Relaxed structures: β-Al0.25In0.25Ga1.5O3/β-Al0.25Ga1.75O3 on β-In0.25Ga1.75O3(010)

Each layer is strained to the substrate's lattice, and an alloy is one ordered cell. In a superlattice, the layers' middles were held while the interfaces relaxed.

A superlattice of the two layers (Al7Ga46In3O84), relaxed in r2SCAN:
140
Lattice="5.861 0 0 -2.866 12.1013 0 0 0 21.1624" pbc="T T T"
Al 3.017 4.131 0.05
O 0.104 6.046 0.008
O 4.337 0.043 1.479
Ga 1.418 1.913 1.467
O 1.645 3.969 1.486
O 4.195 4.127 1.517
Ga 0.005 4.936 1.484
Ga 2.964 7.099 1.476
O -1.281 8.012 1.479
O 1.391 8.153 1.477
Ga 1.606 10.186 1.456
O -1.342 12.049 1.463
Ga 4.413 1.115 2.973
O 0.188 1.987 2.971
O 2.841 2.166 2.976
Al 3.02 4.137 2.997
O 0.076 5.99 2.988
O 2.898 6.03 2.977
Ga -0.041 7.95 2.983
O 0.178 9.988 2.98
O 2.824 10.151 2.972
Ga -1.402 11.013 2.981
O 4.346 0.061 4.482
Ga 1.423 1.946 4.482
O 1.651 3.969 4.482
O 4.196 4.103 4.482
Ga 0.004 4.911 4.482
Ga 2.962 7.093 4.482
O -1.277 7.988 4.482
O 1.385 8.133 4.482
Ga 1.594 10.186 4.482
O -1.335 12.087 4.482
Ga 4.413 1.128 5.975
O 0.181 2.007 5.975
O 2.842 2.172 5.975
Al 3.022 4.137 5.975
O 0.076 5.98 5.975
O 2.903 6.021 5.975
Ga -0.038 7.935 5.975
O 0.178 9.991 5.975
O 2.828 10.147 5.975
Ga -1.404 11.016 5.975
O 4.2 4.114 7.437
O 4.345 0.052 7.466
Ga 1.421 1.922 7.477
O 1.651 3.972 7.461
Ga 0.006 4.925 7.472
Ga 2.961 7.098 7.471
O -1.283 8.001 7.465
O 1.388 8.143 7.464
Ga 1.597 10.188 7.474
O -1.336 12.068 7.479
Al 3.017 4.129 8.896
O 0.102 6.04 8.938
Ga 4.396 1.102 8.975
O 0.182 1.933 8.967
O 2.834 2.144 8.959
O 2.911 6.049 8.991
Ga -0.033 7.981 8.954
O 0.182 9.996 8.962
O 2.823 10.125 8.983
Ga -1.411 10.993 8.973
O 1.59 3.927 10.329
O 4.306 4.083 10.252
Ga 0.038 4.977 10.426
O 4.334 0.02 10.465
Ga 1.373 1.868 10.482
Ga 2.985 7.191 10.451
O -1.246 8.053 10.471
O 1.385 8.177 10.473
Ga 1.605 10.185 10.503
O -1.365 12.016 10.496
In 3.048 4.144 11.928
Ga 4.377 1.003 12.012
O 0.134 1.901 11.992
O 2.764 1.969 11.996
O 0.109 6.024 11.96
O 2.936 6.259 12.025
Ga -0.01 7.998 11.982
O 0.203 10.014 12.032
Ga -1.424 10.965 12.012
O 2.787 10.131 12.065
Ga 1.326 1.828 13.529
O 1.525 3.884 13.5
O 4.418 4.049 13.494
Ga 0.07 5.043 13.521
Ga 3.004 7.312 13.523
O -1.198 8.097 13.518
O 1.397 8.261 13.52
Al 1.579 10.181 13.536
O -1.383 11.99 13.533
O 1.459 12.041 13.514
Ga 4.348 0.96 15.045
O 0.119 1.828 15.045
O 2.749 1.942 15.045
In 3.026 4.138 15.045
O 0.155 6.098 15.045
O 2.96 6.292 15.045
Ga 0.009 8.052 15.045
O 0.221 10.037 15.045
O 2.752 10.132 15.045
Ga -1.442 10.937 15.045
Ga 1.314 1.796 16.574
O 1.51 3.881 16.574
O 4.425 4.068 16.574
Ga 0.071 5.063 16.574
Ga 3.01 7.314 16.574
O -1.201 8.122 16.574
O 1.406 8.274 16.574
Al 1.587 10.187 16.574
O -1.39 11.961 16.574
O 1.456 12.034 16.574
Ga 4.366 0.97 18.098
O 0.121 1.88 18.108
O 2.762 1.961 18.098
O 0.113 6.037 18.141
O 2.935 6.263 18.075
Ga -0.005 8.012 18.121
O 0.213 10.024 18.118
O 2.749 10.152 18.094
Ga -1.439 10.948 18.109
In 3.047 4.138 18.155
Ga 1.364 1.867 19.622
Ga 2.979 7.202 19.65
O -1.24 8.048 19.63
O 1.403 8.228 19.625
Al 1.577 10.181 19.602
O -1.365 12.022 19.609
O 1.458 12.065 19.636
Ga 0.035 4.983 19.678
O 1.585 3.924 19.765
O 4.298 4.094 19.843
Ga 4.388 1.072 21.117
O 0.172 1.916 21.136
O 2.834 2.138 21.144
O 2.906 6.058 21.112
Ga -0.028 7.988 21.149
O 0.194 10.005 21.095
O 2.788 10.144 21.064
Ga -1.424 10.981 21.121
